Relaxed point defects in AuNa3Al4Si8O24 (P2)

Each is one defect in a periodic cell, named by the atoms that it adds and removes. Nearby atoms may have rearranged, and its site needn't be the most stable one. Unless it was free, the lattice is the bulk crystal's, which may come from another functional.

Si in place of one O atom (Al8Au2Na6O47Si17, charge -4), loosely relaxed in r2SCAN:
80
Lattice="9.4653 0 -0.0208 1.5805 8.6225 -5.0097 -1.5805 8.6225 5.0097" pbc="T T T"
O 9.803 9.16 -4.578
O 7.321 8.569 -3.876
O 4.507 8.605 -3.746
O 2.071 8.001 -3.128
O 6.833 6.287 -2.888
Al 5.527 5.091 -2.557
Si 3.625 7.828 -2.595
Na 5.511 10.43 -2.55
Si 8.168 12.349 -2.598
Na 0.878 6.003 -2.549
Si 2.708 12.106 -2.484
O 4.161 6.344 -2.353
Si 7.442 7.708 -2.448
Al 1.055 9.439 -2.438
O 4.316 3.666 -1.884
O 8.948 7.61 -1.896
O 4.286 12.353 -1.932
Si 8.458 10.359 -1.819
O 2.479 10.518 -1.798
O 8.35 13.549 -1.468
O 8.461 4.344 -1.276
O 6.392 8.253 -1.299
O 1.837 12.962 -1.329
O 1.789 4.213 -1.25
O 3.785 8.586 -1.166
O 5.985 4.959 -0.679
O 1.254 8.958 -0.592
O 5.925 13.639 -0.642
O 1.375 6.547 -0.384
Si 2.76 9.584 -0.269
O 5.963 10.847 -0.298
O 6.085 2.246 -0.206
Si 6.812 9.451 -0.158
O 1.3 15.154 -0.16
Si 2.763 0.838 -0.148
Si 7.548 5.058 -0.145
Na 4.793 6.935 -0.06
Al 9.468 7.706 -0.057
Si 7.469 13.858 -0.137
Al 9.413 16.42 -0.077
Al 4.742 3.548 -0.026
Au 9.446 11.374 -0.037
Al 4.697 12.11 -0.042
Na 4.647 15.518 -0.039
Si 6.67 0.771 0.052
Si 1.895 5.147 0.115
Si 1.918 13.702 0.096
O 3.435 2.259 0.178
O 8.133 6.466 0.262
O 8.036 15.276 0.312
O 3.381 10.938 0.402
O 3.47 5.028 0.52
O 3.478 13.579 0.595
Au 0.392 2.343 0.661
O 8.199 8.968 0.664
O 5.794 8.791 1.102
O 7.597 4.239 1.244
O 2.935 8.67 1.228
O 1.038 13.026 1.327
O 7.598 12.991 1.254
O 1.051 4.869 1.454
O 5.064 3.886 1.788
O 0.49 7.916 1.898
O 5.182 12.261 1.872
O 5.203 6.489 2.136
Si 2.058 7.91 2.346
Si 6.751 12.117 2.347
Al 3.88 5.208 2.437
Al 8.677 9.359 2.405
O 0.655 10.613 2.422
Na -0.76 6.029 2.487
Si 5.863 7.907 2.455
Na 3.979 10.348 2.455
O 7.369 10.672 2.584
Si 1.168 12.095 2.683
O 2.65 6.486 2.759
O 7.395 7.92 3.061
O 4.926 8.623 3.609
O 2.171 8.725 3.785
O -0.316 9.091 4.266

Si in place of one O atom (Al8Au2Na6O47Si17, charge +3, atomic moments summing to 0.8 μB), loosely relaxed in r2SCAN:
80
Lattice="9.4653 0 -0.0208 1.5805 8.6225 -5.0097 -1.5805 8.6225 5.0097" pbc="T T T"
O 9.875 9.003 -4.278
O 7.356 8.288 -3.851
O 4.641 8.532 -3.731
O 2.182 7.828 -3.102
Si 3.738 7.797 -2.591
O 2.357 10.465 -2.58
Al 5.388 4.955 -2.479
Na 0.912 5.963 -2.497
Na 5.532 10.408 -2.455
Al 1.061 9.116 -2.43
O 4.277 6.342 -2.267
Si 7.557 7.79 -2.306
Si 2.677 11.996 -2.269
O 7.016 6.241 -2.214
O 9.122 7.898 -1.89
O 4.212 3.622 -1.823
O 4.224 12.234 -1.77
Au 8.91 10.856 -1.631
O 6.612 8.706 -1.369
O 1.731 4.168 -1.196
O 8.411 4.379 -1.241
O 3.843 8.653 -1.196
O 1.711 12.708 -1.185
O 8.407 13.275 -1.237
O 5.83 4.898 -0.596
Si 7.389 5.484 -0.619
O 1.34 9.11 -0.58
O 5.905 13.697 -0.599
O 1.444 15.111 -0.261
O 1.215 6.499 -0.17
O 6.119 10.952 -0.183
Si 2.874 0.815 -0.083
Si 2.872 9.361 -0.075
Au 0.05 2.451 0.021
Na 4.589 6.904 0.046
Al 0.023 7.853 0.038
Si 7.445 13.833 -0.013
Al 0.126 16.318 0.006
Al 4.477 3.709 0.051
Si 6.737 9.501 0.072
Al 4.684 12.061 0.098
Na 4.409 15.458 0.058
Si 6.776 0.445 0.161
O 6.406 2.093 0.21
Si 1.767 5.067 0.17
O 8.001 6.717 0.191
Si 1.871 13.625 0.157
O 3.44 2.267 0.313
O 3.382 10.816 0.306
O 8.09 15.257 0.28
O 8.311 9.357 0.525
O 3.328 5.04 0.68
O 3.445 13.478 0.674
O 5.818 8.669 1.145
Si 7.632 2.815 1.164
O 7.42 4.513 1.212
O 3.043 8.446 1.29
O 7.602 12.924 1.307
O 0.92 13.069 1.344
O 0.957 4.369 1.419
O 4.988 3.916 1.916
O 0.478 8.023 1.898
O 5.126 12.244 1.959
O 5.58 6.36 2.204
Si 6.241 4.856 2.297
Na -0.458 6.015 2.447
Si 2.021 7.872 2.418
Al -0.71 9.453 2.45
O 0.637 10.617 2.37
Si 6.716 12.102 2.383
Si 6.06 7.921 2.549
Al 3.571 5.032 2.622
Na 3.842 10.314 2.564
O 7.3 10.63 2.631
Si 1.072 12.101 2.638
O 2.471 6.387 2.822
O 7.57 7.969 3.099
O 5.031 8.56 3.645
O 2.255 8.765 3.783
O -0.256 9.211 4.424

Si in place of one O atom (Al8Au2Na6O47Si17, charge +1, atomic moments summing to 0.8 μB), loosely relaxed in r2SCAN:
80
Lattice="9.4653 0 -0.0208 1.5805 8.6225 -5.0097 -1.5805 8.6225 5.0097" pbc="T T T"
Si 8.331 8.908 -4.793
O 9.903 8.958 -4.356
O 7.443 8.056 -3.771
O 4.651 8.54 -3.74
O 2.217 7.857 -3.116
Si 3.758 7.8 -2.589
O 2.419 10.478 -2.582
Al 5.427 4.97 -2.455
Na 0.928 5.98 -2.521
Al 1.081 9.172 -2.489
Na 5.606 10.461 -2.501
O 6.883 6.158 -2.272
Si 2.735 12.01 -2.274
O 4.231 6.322 -2.249
Si 7.628 7.65 -2.128
O 9.266 7.936 -2.011
O 4.201 3.613 -1.817
O 4.27 12.293 -1.772
Au 8.905 10.754 -1.509
O 6.625 8.787 -1.446
O 8.444 4.494 -1.261
O 8.398 13.256 -1.33
O 1.706 4.17 -1.207
O 3.886 8.644 -1.182
O 1.753 12.7 -1.177
O 5.836 4.816 -0.566
O 1.41 9.111 -0.579
Si 7.372 5.505 -0.513
O 5.907 13.658 -0.536
O 7.94 7.039 -0.422
O 1.472 15.098 -0.23
Si 2.819 0.831 -0.082
O 1.14 6.475 -0.148
Si 2.926 9.369 -0.064
O 6.104 10.91 -0.135
Si 7.49 13.784 -0.079
Al 0.083 7.929 -0.034
Al 0.126 16.314 -0.012
Au 9.207 2.559 0.07
Al 4.431 3.71 0.069
Na 4.587 6.87 0.053
Si 6.726 9.452 0.06
Al 4.73 12.087 0.094
Na 4.397 15.451 0.115
Si 1.748 5.059 0.168
Si 1.893 13.603 0.173
O 6.205 1.855 0.316
O 3.327 2.303 0.304
O 3.425 10.821 0.324
O 8.15 15.194 0.252
O 3.311 5.085 0.635
O 8.294 9.359 0.58
O 3.454 13.463 0.701
O 5.843 8.552 1.134
O 7.508 5.494 1.184
Si 7.308 2.719 1.309
O 3.064 8.458 1.312
O 7.635 12.894 1.271
O 0.925 13.039 1.34
O 0.964 4.36 1.417
O 4.934 3.921 1.872
O 0.487 8.03 1.879
O 5.146 12.226 1.981
Si 6.417 4.674 2.086
O 5.374 6.252 2.289
Si 2.025 7.889 2.431
O 0.619 10.606 2.375
Si 6.737 12.151 2.402
Al -0.753 9.45 2.486
Al 3.718 5.138 2.637
Na -0.334 6.025 2.55
Si 6.001 7.768 2.556
Na 3.921 10.311 2.641
O 7.32 10.679 2.681
Si 1.062 12.086 2.651
O 2.474 6.406 2.845
O 7.533 7.919 3.077
O 5.01 8.461 3.665
O 2.226 8.795 3.791
O -0.301 9.195 4.421

Si in place of one O atom (Al8Au2Na6O47Si17, charge -1, atomic moments summing to 0.5 μB), loosely relaxed in r2SCAN:
80
Lattice="9.4653 0 -0.0208 1.5805 8.6225 -5.0097 -1.5805 8.6225 5.0097" pbc="T T T"
O 9.87 9.197 -4.433
O 7.356 8.596 -3.811
O 4.563 8.575 -3.732
O 2.107 7.899 -3.13
O 6.876 6.313 -2.777
Si 8.177 12.505 -2.651
Si 3.665 7.799 -2.613
Na 5.617 10.385 -2.55
Al 5.53 5.087 -2.547
Na 0.868 5.992 -2.512
Al 1.001 9.215 -2.465
O 2.362 10.514 -2.525
Si 7.502 7.737 -2.407
Si 2.794 12.041 -2.357
O 4.189 6.326 -2.329
O 4.324 3.633 -1.887
O 9.054 7.747 -1.908
Si 8.681 10.569 -1.922
O 4.344 12.273 -1.89
O 8.381 13.627 -1.468
O 1.887 12.947 -1.357
O 1.792 4.235 -1.326
O 8.454 4.457 -1.326
O 6.536 8.481 -1.297
O 3.819 8.607 -1.194
O 5.946 4.961 -0.683
O 1.348 8.96 -0.617
O 5.934 13.642 -0.635
O 6.081 10.857 -0.264
Si 7.497 5.172 -0.207
O 1.236 6.442 -0.151
O 1.349 15.149 -0.218
Si 2.793 0.811 -0.122
O 6.069 2.266 -0.133
Si 2.839 9.353 -0.102
Si 7.479 13.908 -0.142
Al 9.476 16.398 -0.06
Al 4.711 3.541 -0.011
Na 4.785 6.884 -0.026
Al 9.447 7.753 -0.011
Au 9.43 11.375 -0.011
Al 4.745 12.094 -0.029
Na 4.676 15.516 0.015
Si 6.698 0.815 0.143
Au 9.202 2.556 0.079
Si 1.89 5.032 0.096
Si 6.702 9.414 0.068
Si 1.96 13.706 0.083
O 3.348 2.275 0.212
O 8.009 6.618 0.168
O 3.369 10.835 0.207
O 8.033 15.329 0.324
O 3.444 5.017 0.546
O 3.512 13.545 0.594
O 8.192 9.083 0.668
O 1.033 4.195 1.21
O 7.632 4.406 1.215
O 5.706 8.768 1.201
O 7.623 13.016 1.228
O 2.977 8.534 1.324
O 1.069 13.009 1.284
O 5.061 3.925 1.798
O 0.446 7.96 1.914
O 5.176 12.25 1.854
O 5.124 6.525 2.223
Si 6.752 12.172 2.309
Si 1.993 7.819 2.409
O 0.673 10.604 2.401
Al 3.868 5.204 2.475
Na -0.77 6.062 2.487
Al -0.774 9.412 2.48
Na 3.95 10.35 2.496
Si 5.847 7.897 2.577
O 7.361 10.719 2.573
Si 1.19 12.088 2.646
O 2.467 6.332 2.747
O 7.411 7.965 3.091
O 4.968 8.67 3.712
O 2.177 8.672 3.805
O -0.326 9.176 4.372

Si in place of one O atom (Al8Au2Na6O47Si17, charge -3, atomic moments summing to 0.5 μB), loosely relaxed in r2SCAN:
80
Lattice="9.4653 0 -0.0208 1.5805 8.6225 -5.0097 -1.5805 8.6225 5.0097" pbc="T T T"
O 9.809 9.133 -4.62
O 7.324 8.61 -3.862
O 4.525 8.585 -3.758
O 2.104 7.952 -3.14
O 6.851 6.328 -2.825
Al 5.534 5.086 -2.566
Si 3.66 7.802 -2.605
Na 5.54 10.404 -2.555
Si 8.159 12.466 -2.646
Na 0.878 5.995 -2.542
Si 7.49 7.749 -2.456
Si 2.706 12.071 -2.472
O 4.182 6.321 -2.357
Al 1.117 9.332 -2.435
Si 8.688 10.512 -1.963
O 4.305 3.648 -1.888
O 9.013 7.72 -1.938
O 4.295 12.333 -1.925
O 2.538 10.463 -1.808
O 8.353 13.569 -1.446
O 8.462 4.362 -1.278
O 6.513 8.472 -1.339
O 1.832 12.91 -1.313
O 1.771 4.202 -1.248
O 3.828 8.542 -1.164
O 5.964 4.967 -0.698
O 1.285 8.954 -0.591
O 5.923 13.618 -0.62
O 1.344 6.532 -0.374
Si 2.805 9.563 -0.275
O 6.074 10.847 -0.291
Si 2.759 0.827 -0.153
O 6.089 2.256 -0.213
Si 7.528 5.126 -0.2
O 1.307 15.14 -0.193
Si 7.466 13.851 -0.115
Al 9.421 16.394 -0.091
Al 4.72 3.537 -0.036
Na 4.72 6.867 -0.033
Al 0.015 7.735 -0.045
Si 6.683 9.394 0.032
Au 9.397 11.329 0.003
Al 4.728 12.117 -0.041
Na 4.65 15.533 -0.033
Si 6.675 0.782 0.051
Si 1.874 5.13 0.118
Si 1.923 13.69 0.09
O 3.405 2.256 0.184
O 8.084 6.562 0.16
O 8.024 15.274 0.331
O 3.468 10.896 0.392
O 3.452 5.012 0.523
O 8.156 9.031 0.65
O 3.486 13.573 0.593
Au 0.284 2.337 0.708
O 7.584 4.39 1.227
O 2.937 8.648 1.222
O 5.697 8.72 1.153
O 1.034 13.03 1.323
O 7.615 12.973 1.265
O 1.051 4.839 1.465
O 5.046 3.868 1.792
O 0.466 7.94 1.874
O 5.187 12.272 1.87
O 5.175 6.437 2.164
Si 2.04 7.905 2.335
Al 3.83 5.181 2.447
Al 8.668 9.373 2.425
O 0.618 10.631 2.39
Si 6.749 12.118 2.359
Na -0.719 6.029 2.469
Si 5.823 7.842 2.524
Na 3.939 10.343 2.484
O 7.324 10.652 2.59
Si 1.156 12.103 2.681
O 2.616 6.478 2.766
O 7.378 7.899 3.046
O 4.887 8.593 3.636
O 2.158 8.74 3.76
O -0.326 9.096 4.274

Au in place of one O atom (Al8Au3Na6O47Si16, charge +1), relaxed in r2SCAN:
80
Lattice="9.4653 0 -0.0208 1.5805 8.6225 -5.0097 -1.5805 8.6225 5.0097" pbc="T T T"
O 9.846 9.229 -4.348
O 4.572 8.547 -3.756
O 7.34 8.594 -3.824
O 2.12 7.889 -3.139
O 6.925 6.274 -2.757
Si 3.683 7.775 -2.629
O 2.267 10.615 -2.628
Si 8.201 12.495 -2.63
Al 5.536 5.057 -2.527
Na 0.828 6.006 -2.501
Al 1.086 9.24 -2.527
Na 5.379 10.37 -2.505
Si 7.464 7.722 -2.426
Si 2.756 12.126 -2.377
O 4.218 6.32 -2.307
Au 8.386 10.357 -2.071
O 4.311 3.633 -1.881
O 9.026 7.979 -1.922
O 4.304 12.307 -1.888
O 1.801 4.278 -1.296
O 8.456 4.403 -1.305
O 6.533 8.519 -1.324
O 1.812 12.895 -1.3
O 8.457 13.414 -1.324
O 3.801 8.643 -1.237
O 1.323 9.115 -0.66
O 5.959 4.946 -0.649
O 5.938 13.623 -0.614
O 6.1 10.854 -0.275
Si 7.515 5.146 -0.19
O 1.32 6.545 -0.223
O 1.382 15.169 -0.23
Si 2.803 0.811 -0.128
O 6.083 2.262 -0.132
Si 2.856 9.38 -0.115
Si 7.473 13.872 -0.098
Au 9.37 2.577 -0.021
Al 4.709 3.522 0.001
Na 4.742 6.858 -0.002
Al 0.006 7.784 0.014
Au 0.107 11.287 0.016
Al 4.741 12.115 -0.019
Na 4.651 15.514 -0.005
Al 0.029 16.382 -0.042
Si 6.698 0.807 0.119
Si 1.917 5.109 0.107
O 8.068 6.605 0.118
Si 6.66 9.396 0.09
Si 1.964 13.725 0.106
O 3.338 2.276 0.231
O 3.386 10.852 0.194
O 8.041 15.308 0.307
O 3.466 5.007 0.591
O 8.216 9.176 0.594
O 3.512 13.55 0.604
O 5.712 8.683 1.19
O 7.654 12.942 1.236
O 0.997 4.378 1.253
O 7.652 4.391 1.265
O 2.972 8.533 1.281
O 1.036 13.031 1.275
O 5.084 3.844 1.858
O 0.448 7.992 1.881
O 5.171 12.243 1.857
O 5.219 6.432 2.28
Si 6.739 12.134 2.318
Si 2 7.84 2.393
O 0.614 10.651 2.366
Al 3.869 5.19 2.5
Na -0.709 6.062 2.489
Al -0.784 9.415 2.49
Na 3.931 10.346 2.514
Si 5.873 7.85 2.593
O 7.307 10.659 2.566
O 2.493 6.364 2.747
Si 1.171 12.125 2.655
O 7.44 7.949 3.086
O 4.992 8.648 3.705
O 2.182 8.719 3.768
O -0.327 9.182 4.374

Au in place of one O atom (Al8Au3Na6O47Si16, charge +3), loosely relaxed in r2SCAN:
80
Lattice="9.4653 0 -0.0208 1.5805 8.6225 -5.0097 -1.5805 8.6225 5.0097" pbc="T T T"
O 9.853 9.134 -4.389
O 7.439 8.157 -3.886
O 4.645 8.525 -3.786
O 2.194 7.849 -3.175
O 2.253 10.508 -2.659
Au 8.591 10.885 -2.698
Si 3.754 7.781 -2.648
Al 5.468 4.965 -2.457
Na 0.977 5.99 -2.522
Al 1.091 9.131 -2.506
Na 5.421 10.384 -2.489
Si 2.662 12.014 -2.352
O 4.286 6.328 -2.306
Si 7.6 7.698 -2.31
O 7.059 6.157 -2.244
O 9.181 7.995 -1.966
O 4.258 3.591 -1.85
O 4.208 12.254 -1.823
O 6.669 8.746 -1.471
O 1.741 4.179 -1.255
O 3.856 8.659 -1.259
O 1.702 12.683 -1.196
O 8.433 13.245 -1.234
O 8.454 4.304 -1.146
O 5.864 4.862 -0.589
O 1.378 9.133 -0.635
O 5.915 13.681 -0.61
Si 7.428 5.418 -0.434
O 1.484 15.115 -0.302
O 1.285 6.48 -0.189
O 6.112 10.93 -0.225
Au 9.29 11.204 -0.239
Si 2.821 0.832 -0.118
Si 2.918 9.36 -0.108
Al 0.158 16.344 -0.079
Al 4.642 3.497 0.048
Na 4.555 6.833 0.009
O 8.031 6.863 -0.045
Al 0.102 7.838 -0.022
Si 6.73 9.477 0.001
Si 7.447 13.877 -0.034
Na 4.414 15.473 0.025
Si 6.653 0.539 0.119
O 5.952 2.009 0.123
Au 8.733 2.536 0.119
Si 1.825 5.018 0.139
Al 4.711 12.081 0.065
Si 1.931 13.644 0.135
O 8.135 15.293 0.213
O 3.29 2.303 0.289
O 3.409 10.82 0.267
O 8.332 9.384 0.488
O 3.374 4.962 0.675
O 3.487 13.477 0.653
O 5.858 8.601 1.075
O 7.553 4.862 1.219
O 0.916 4.323 1.319
O 3.066 8.447 1.253
O 7.604 13.015 1.332
O 0.962 13.058 1.305
O 0.498 8.048 1.844
O 5.077 3.892 1.918
O 5.163 12.235 1.947
Si 6.34 4.868 2.241
O 0.613 10.657 2.237
O 5.521 6.332 2.266
Na -0.363 6.034 2.417
Si 2.039 7.881 2.387
Si 6.742 12.125 2.388
Si 6.038 7.899 2.524
Al -0.715 9.456 2.52
Al 3.63 5.042 2.569
Na 3.88 10.321 2.553
O 7.346 10.66 2.573
Si 1.119 12.109 2.644
O 2.487 6.392 2.786
O 7.569 7.957 3.033
O 5.034 8.577 3.602
O 2.222 8.802 3.738
O -0.297 9.207 4.382

Au in place of one O atom (Al8Au3Na6O47Si16, charge -1), loosely relaxed in r2SCAN:
80
Lattice="9.4653 0 -0.0208 1.5805 8.6225 -5.0097 -1.5805 8.6225 5.0097" pbc="T T T"
O 10.019 9.109 -4.429
O 7.381 8.229 -3.994
O 4.609 8.563 -3.757
O 2.2 7.861 -3.092
O 6.956 6.175 -2.6
Si 3.748 7.8 -2.6
O 2.317 10.563 -2.573
Al 5.535 5.025 -2.478
Na 0.951 6.016 -2.492
Si 7.527 7.655 -2.463
Al 1.095 9.18 -2.526
Na 5.438 10.392 -2.499
Au 8.435 10.362 -2.533
Si 2.765 12.084 -2.374
Si 8.263 12.614 -2.401
O 4.285 6.349 -2.264
O 4.276 3.66 -1.889
O 9.088 7.84 -1.931
O 4.312 12.307 -1.867
O 6.596 8.526 -1.392
O 8.382 13.907 -1.427
O 1.783 4.22 -1.307
O 1.842 12.902 -1.315
O 8.441 4.294 -1.18
O 3.847 8.671 -1.208
O 1.326 9.096 -0.655
O 5.939 4.907 -0.578
O 5.955 13.655 -0.567
O 6.043 10.827 -0.285
Au 9.049 11.479 -0.299
O 5.854 2.176 -0.243
O 1.334 6.489 -0.19
O 1.451 15.18 -0.242
Si 2.816 0.825 -0.135
Si 7.491 5.141 -0.115
Si 2.845 9.395 -0.117
Al 0.075 16.382 -0.078
Au 8.925 2.483 0.038
Al 4.689 3.515 0.043
Na 4.726 6.874 0.025
Al 0.02 7.779 -0.021
Si 6.711 9.398 0.03
Al 4.74 12.097 0.005
Si 7.491 13.977 -0.041
Na 4.516 15.451 -0.02
Si 1.908 5.033 0.107
O 8.083 6.591 0.132
Si 1.957 13.702 0.1
O 3.357 10.866 0.222
Si 6.689 0.845 0.27
O 3.272 2.306 0.26
O 8.131 15.345 0.451
O 3.462 4.963 0.61
O 8.245 9.137 0.568
O 3.502 13.521 0.635
O 5.769 8.688 1.149
O 0.997 4.282 1.231
O 2.987 8.525 1.272
O 1.01 13.07 1.267
O 7.592 13.09 1.349
O 7.638 4.465 1.367
O 0.475 7.987 1.864
O 5.165 12.21 1.895
O 5.146 3.884 1.966
O 0.631 10.649 2.242
O 5.08 6.563 2.256
Si 6.738 12.144 2.349
Si 2.015 7.839 2.387
Al -0.755 9.422 2.442
Al 3.889 5.204 2.531
Na -0.654 6.095 2.477
O 7.371 10.691 2.459
Si 5.876 7.91 2.598
Na 3.908 10.321 2.554
Si 1.151 12.112 2.595
O 2.461 6.348 2.751
O 7.471 7.947 3.044
O 5.11 8.756 3.735
O 2.203 8.735 3.754
O -0.281 9.193 4.326

Au in place of one O atom (Al8Au3Na6O47Si16, charge -3), loosely relaxed in r2SCAN:
80
Lattice="9.4653 0 -0.0208 1.5805 8.6225 -5.0097 -1.5805 8.6225 5.0097" pbc="T T T"
O 9.805 9.212 -4.369
O 4.506 8.663 -3.835
O 7.359 8.501 -3.71
O 2.131 7.839 -3.148
O 6.914 6.214 -2.877
Si 3.727 7.828 -2.699
Al 5.526 5.015 -2.58
Al 1.003 9.18 -2.553
Na 5.699 10.298 -2.642
O 2.279 10.517 -2.607
Na 0.837 5.942 -2.511
Si 2.782 12.014 -2.357
O 4.369 6.418 -2.341
Si 7.552 7.56 -2.251
O 9.164 7.96 -2.026
O 4.262 3.619 -1.942
O 4.346 12.22 -1.895
Au 8.576 10.677 -1.77
O 8.506 4.482 -1.467
O 1.772 4.217 -1.329
O 6.505 8.511 -1.348
O 1.856 12.831 -1.285
O 8.474 13.41 -1.338
O 3.823 8.591 -1.235
O 5.972 4.825 -0.754
O 1.389 8.947 -0.703
O 7.957 6.698 -0.583
O 5.937 13.583 -0.636
Si 2.679 0.99 -0.306
Si 7.533 5.131 -0.262
O 6.145 10.823 -0.261
O 1.417 15.143 -0.336
O 5.871 2.081 -0.186
Al 4.675 3.493 -0.063
O 1.166 6.406 -0.132
Na 4.833 6.805 -0.052
Al 9.472 7.79 -0.106
Si 2.875 9.319 -0.12
Si 7.485 13.816 -0.124
Al 4.777 12.059 -0.032
Al 0.031 16.33 -0.025
Si 1.88 4.99 0.072
Si 6.679 9.346 0.059
Si 1.908 13.687 0.142
Na 4.549 15.535 0.093
Si 6.617 0.702 0.19
O 3.503 10.752 0.17
O 8.043 15.25 0.318
O 3.322 2.339 0.351
O 3.445 5.028 0.549
Au 0.483 11.041 0.498
O 8.174 9.004 0.637
O 3.492 13.458 0.581
Au 8.231 3.057 0.803
O 5.702 8.662 1.19
O 7.654 12.841 1.154
O 1.077 4.252 1.277
O 2.966 8.486 1.301
O 7.233 5.582 1.352
O 1.043 13.476 1.491
O 5.158 3.899 1.79
O 5.194 12.161 1.83
O 0.45 7.989 1.886
Si 6.74 4.198 2.153
O 5.039 6.479 2.314
Si 6.776 12.085 2.295
Si 1.99 7.81 2.43
Al 3.834 5.146 2.478
Na -0.415 6.033 2.521
Na 3.903 10.316 2.528
Si 1.094 12.032 2.512
Si 5.838 7.819 2.598
Al -0.802 9.382 2.597
O 7.331 10.626 2.613
O 2.415 6.298 2.743
O 7.396 7.882 3.089
O 0.719 10.461 3.148
O 4.973 8.591 3.735
O 2.169 8.625 3.829
O -0.477 9.094 4.474

Au in place of one O atom (Al8Au3Na6O47Si16, charge +2, atomic moments summing to 0.8 μB), loosely relaxed in r2SCAN:
80
Lattice="9.4653 0 -0.0208 1.5805 8.6225 -5.0097 -1.5805 8.6225 5.0097" pbc="T T T"
O 9.852 9.129 -4.435
O 7.416 8.25 -3.87
O 4.622 8.535 -3.778
O 2.163 7.883 -3.152
Si 3.723 7.795 -2.642
O 2.314 10.502 -2.625
Au 8.63 10.88 -2.624
Al 5.467 4.987 -2.475
Na 0.943 5.999 -2.51
Al 1.044 9.191 -2.489
Na 5.476 10.378 -2.491
O 7.041 6.182 -2.294
O 4.257 6.334 -2.317
Si 7.595 7.722 -2.317
Si 2.7 12.019 -2.349
O 9.177 7.963 -1.958
O 4.258 3.593 -1.873
O 4.249 12.255 -1.832
O 6.646 8.709 -1.428
O 1.751 4.193 -1.269
O 8.45 13.342 -1.26
O 8.457 4.325 -1.188
O 3.86 8.648 -1.241
O 1.766 12.756 -1.228
O 5.864 4.875 -0.618
O 1.381 9.102 -0.622
O 5.93 13.669 -0.608
Si 7.432 5.405 -0.449
O 1.459 15.14 -0.271
O 1.286 6.476 -0.177
O 6.102 10.906 -0.202
Au 9.351 11.178 -0.186
Si 2.801 0.83 -0.119
Si 2.912 9.361 -0.107
O 5.951 2.045 -0.033
Al 4.67 3.471 0.017
Na 4.575 6.833 -0.007
O 8.032 6.838 -0.05
Al 0.087 7.832 -0.017
Si 6.727 9.456 0.034
Si 7.466 13.868 -0.036
Na 4.469 15.49 0.028
Al 0.11 16.362 -0.049
Si 6.655 0.591 0.108
Si 1.842 5.019 0.132
Al 4.722 12.083 0.057
Si 1.938 13.67 0.128
Au 8.794 2.577 0.172
O 3.292 2.299 0.275
O 3.4 10.829 0.258
O 8.111 15.288 0.288
O 8.292 9.298 0.568
O 3.496 13.503 0.647
O 3.391 4.965 0.66
O 5.816 8.592 1.096
O 7.549 4.849 1.193
O 0.941 4.308 1.307
O 3.059 8.464 1.268
O 0.976 13.05 1.289
O 7.619 12.969 1.31
O 5.09 3.868 1.895
O 0.497 8.022 1.862
O 5.161 12.245 1.934
Si 6.347 4.846 2.225
O 5.482 6.305 2.226
O 0.594 10.654 2.251
Na -0.399 6.024 2.434
Si 2.038 7.873 2.394
Si 6.739 12.108 2.377
Si 6.005 7.869 2.532
Al -0.746 9.437 2.512
Al 3.667 5.049 2.555
Na 3.905 10.317 2.551
O 7.308 10.634 2.584
Si 1.119 12.108 2.632
O 2.511 6.39 2.788
O 7.535 7.919 3.048
O 5.005 8.523 3.623
O 2.206 8.787 3.749
O -0.313 9.205 4.374

Au in place of one O atom (Al8Au3Na6O47Si16, charge -2, atomic moments summing to 0.7 μB), loosely relaxed in r2SCAN:
80
Lattice="9.4653 0 -0.0208 1.5805 8.6225 -5.0097 -1.5805 8.6225 5.0097" pbc="T T T"
O 9.827 9.201 -4.388
O 4.526 8.641 -3.847
O 7.374 8.529 -3.706
O 2.14 7.846 -3.15
O 6.923 6.231 -2.864
Si 3.733 7.821 -2.707
Al 5.54 5.028 -2.583
Na 5.661 10.3 -2.633
O 2.305 10.506 -2.612
Na 0.848 5.961 -2.509
Al 1.027 9.187 -2.548
O 4.328 6.387 -2.362
Si 2.78 12.01 -2.36
Si 7.564 7.586 -2.254
O 9.177 7.995 -2.02
O 4.27 3.621 -1.939
O 4.342 12.219 -1.895
Au 8.565 10.68 -1.806
O 8.486 4.407 -1.371
O 1.765 4.229 -1.319
O 6.517 8.528 -1.349
O 3.848 8.6 -1.25
O 1.855 12.819 -1.279
O 8.464 13.422 -1.33
O 5.954 4.853 -0.746
O 1.406 8.973 -0.681
O 7.98 6.712 -0.604
O 5.937 13.575 -0.62
Si 2.705 0.945 -0.299
Si 7.503 5.181 -0.272
O 1.413 15.144 -0.303
O 5.886 2.091 -0.204
O 6.124 10.821 -0.243
Al 4.682 3.489 -0.054
O 1.181 6.42 -0.139
Al 9.489 7.809 -0.1
Si 2.902 9.309 -0.127
Si 7.481 13.82 -0.104
Na 4.782 6.805 -0.042
Al 4.772 12.059 -0.021
Al 0.023 16.347 -0.025
Si 1.873 5.002 0.092
Si 6.678 9.348 0.067
Si 1.937 13.691 0.12
Na 4.594 15.543 0.082
Si 6.633 0.709 0.178
O 3.454 10.768 0.195
O 3.308 2.328 0.293
O 8.047 15.251 0.332
Au 0.352 11.098 0.445
O 3.437 5.008 0.562
O 3.504 13.469 0.582
O 8.169 8.991 0.663
Au 8.208 3.022 0.869
O 5.7 8.65 1.189
O 7.646 12.874 1.209
O 1.045 4.254 1.274
O 7.26 5.584 1.342
O 2.989 8.46 1.285
O 1.033 13.342 1.43
O 5.156 3.892 1.794
O 0.462 7.983 1.874
O 5.186 12.174 1.85
Si 6.732 4.221 2.16
O 5.051 6.458 2.315
Si 6.763 12.077 2.324
Si 2.002 7.799 2.41
Al 3.834 5.136 2.493
Na -0.408 6.039 2.536
Na 3.912 10.304 2.528
Si 5.836 7.807 2.598
Al 8.631 9.348 2.559
O 7.324 10.616 2.608
Si 1.11 12.057 2.577
O 2.415 6.289 2.75
O 0.718 10.471 2.984
O 7.397 7.877 3.094
O 4.97 8.576 3.737
O 2.182 8.64 3.797
O -0.446 9.108 4.436
